Relaxed structures: Sr2Ni3

The outermost plane of Sr on both faces of a (100) film of Sr2Ni3 was replaced by Ca, Ba or Eu. The film has 20 atoms in its cell. They relaxed, at the in-plane lattice that an earlier step gave it.

A (100) film of Sr2Ni3, about 8 Å thick, relaxed in PBEsol:
20
Lattice="5.0498 0 0 0 9.1749 0 0 0 19.3032" pbc="T T F"
Sr 2.525 1.909 6.1
Sr 2.525 7.266 6.1
Ni 0 0 6.689
Ni 1.283 4.587 6.767
Ni 3.766 4.587 6.767
Ni 1.328 0 8.547
Ni 3.721 0 8.547
Sr 0 2.743 8.574
Sr 0 6.432 8.574
Ni 2.525 4.587 8.752
Ni 0 0 10.551
Sr 2.525 1.844 10.73
Sr 2.525 7.331 10.73
Ni 1.196 4.587 10.756
Ni 3.853 4.587 10.756
Ni 1.241 0 12.536
Ni 3.808 0 12.536
Ni 2.525 4.587 12.614
Sr 0 2.678 13.203
Sr 0 6.497 13.203

A (100) film of Sr2Ni3, about 8 Å thick, relaxed in r2SCAN:
20
Lattice="5.0498 0 0 0 9.1749 0 0 0 19.3032" pbc="T T F"
Sr 2.525 1.917 5.978
Sr 2.525 7.258 5.978
Ni 0 0 6.689
Ni 1.291 4.587 6.738
Ni 3.759 4.587 6.738
Ni 1.335 0 8.545
Ni 3.715 0 8.545
Sr 0 2.728 8.542
Sr 0 6.447 8.542
Ni 2.525 4.587 8.74
Ni 0 0 10.563
Sr 2.525 1.859 10.761
Ni 1.19 4.587 10.758
Ni 3.86 4.587 10.758
Sr 2.525 7.316 10.761
Ni 1.234 0 12.565
Ni 3.816 0 12.565
Ni 2.525 4.587 12.614
Sr 0 2.671 13.325
Sr 0 6.504 13.325

A (100) film of Sr2Ni3, about 8 Å thick, with Ca for the outermost Sr, spin-polarized, relaxed in PBEsol:
20
Lattice="5.0498 0 0 0 9.1749 0 0 0 20.1023" pbc="T T F"
Ca 2.525 1.84 6.744
Ca 2.525 7.335 6.744
Ni 0 0 7.074
Ni 1.311 4.587 7.143
Ni 3.739 4.587 7.143
Ni 1.32 0 8.934
Ni 3.73 0 8.934
Sr 0 2.765 8.978
Sr 0 6.41 8.978
Ni 2.525 4.587 9.141
Ni 0 0 10.961
Sr 2.525 1.823 11.124
Sr 2.525 7.352 11.124
Ni 1.205 4.587 11.168
Ni 3.845 4.587 11.168
Ni 1.214 0 12.959
Ni 3.835 0 12.959
Ni 2.525 4.587 13.029
Ca 0 2.747 13.359
Ca 0 6.428 13.359

A (100) film of Sr2Ni3, about 8 Å thick, with Ca for the outermost Sr, spin-polarized, relaxed in r2SCAN (doubtful):
20
Lattice="5.0498 0 0 0 9.1749 0 0 0 20.1023" pbc="T T F"
Ca 2.525 1.866 6.649
Ca 2.525 7.309 6.649
Ni 0 0 7.092
Ni 1.321 4.587 7.138
Ni 3.729 4.587 7.138
Ni 1.358 0 8.906
Ni 3.692 0 8.906
Sr 0 2.75 8.959
Sr 0 6.425 8.959
Ni 2.525 4.587 9.165
Ni 0 0 10.937
Sr 2.525 1.837 11.143
Sr 2.525 7.338 11.143
Ni 1.167 4.587 11.197
Ni 3.883 4.587 11.197
Ni 1.204 0 12.964
Ni 3.846 0 12.964
Ni 2.525 4.587 13.011
Ca 0 2.721 13.453
Ca 0 6.454 13.453

A (100) film of Sr2Ni3, about 8 Å thick, with Ba for the outermost Sr, spin-polarized, relaxed in PBEsol:
20
Lattice="5.0498 0 0 0 9.1749 0 0 0 20.1023" pbc="T T F"
Ba 2.525 1.986 6.336
Ba 2.525 7.189 6.336
Ni 0 0 7.049
Ni 1.273 4.587 7.157
Ni 3.777 4.587 7.157
Ni 1.314 0 8.933
Ni 3.736 0 8.933
Sr 0 2.745 8.971
Sr 0 6.429 8.971
Ni 2.525 4.587 9.148
Ni 0 0 10.955
Sr 2.525 1.842 11.131
Sr 2.525 7.333 11.131
Ni 1.211 4.587 11.169
Ni 3.839 4.587 11.169
Ni 1.252 0 12.945
Ni 3.798 0 12.945
Ni 2.525 4.587 13.054
Ba 0 2.601 13.766
Ba 0 6.574 13.766

A (100) film of Sr2Ni3, about 8 Å thick, with Eu for the outermost Sr, spin-polarized, relaxed in PBEsol:
20
Lattice="5.0498 0 0 0 9.1749 0 0 0 20.1023" pbc="T T F"
Eu 2.525 1.859 6.686
Eu 2.525 7.316 6.686
Ni 0 0 7.006
Ni 1.306 4.587 7.151
Ni 3.744 4.587 7.151
Ni 1.306 0 8.89
Ni 3.744 0 8.89
Sr 0 2.781 9.002
Sr 0 6.394 9.002
Ni 2.525 4.587 9.153
Ni 0 0 10.949
Sr 2.525 1.807 11.1
Sr 2.525 7.368 11.1
Ni 1.219 4.587 11.212
Ni 3.83 4.587 11.212
Ni 1.219 0 12.951
Ni 3.831 0 12.951
Ni 2.525 4.587 13.097
Eu 0 2.728 13.416
Eu 0 6.447 13.416

A (100) film of Sr2Ni3, about 8 Å thick, with Eu for the outermost Sr, spin-polarized, relaxed in r2SCAN (doubtful):
20
Lattice="5.0498 0 0 0 9.1749 0 0 0 20.1023" pbc="T T F"
Eu 2.525 1.862 6.557
Eu 2.525 7.313 6.557
Ni 0 0 7.015
Ni 1.311 4.587 7.111
Ni 3.739 4.587 7.111
Ni 1.314 0 8.901
Ni 3.736 0 8.901
Sr 0 2.762 8.966
Sr 0 6.413 8.966
Ni 2.525 4.587 9.126
Ni 0 0 10.977
Sr 2.525 1.826 11.136
Sr 2.525 7.349 11.136
Ni 1.211 4.587 11.201
Ni 3.839 4.587 11.201
Ni 1.214 0 12.991
Ni 3.835 0 12.991
Ni 2.525 4.587 13.087
Eu 0 2.726 13.545
Eu 0 6.449 13.545
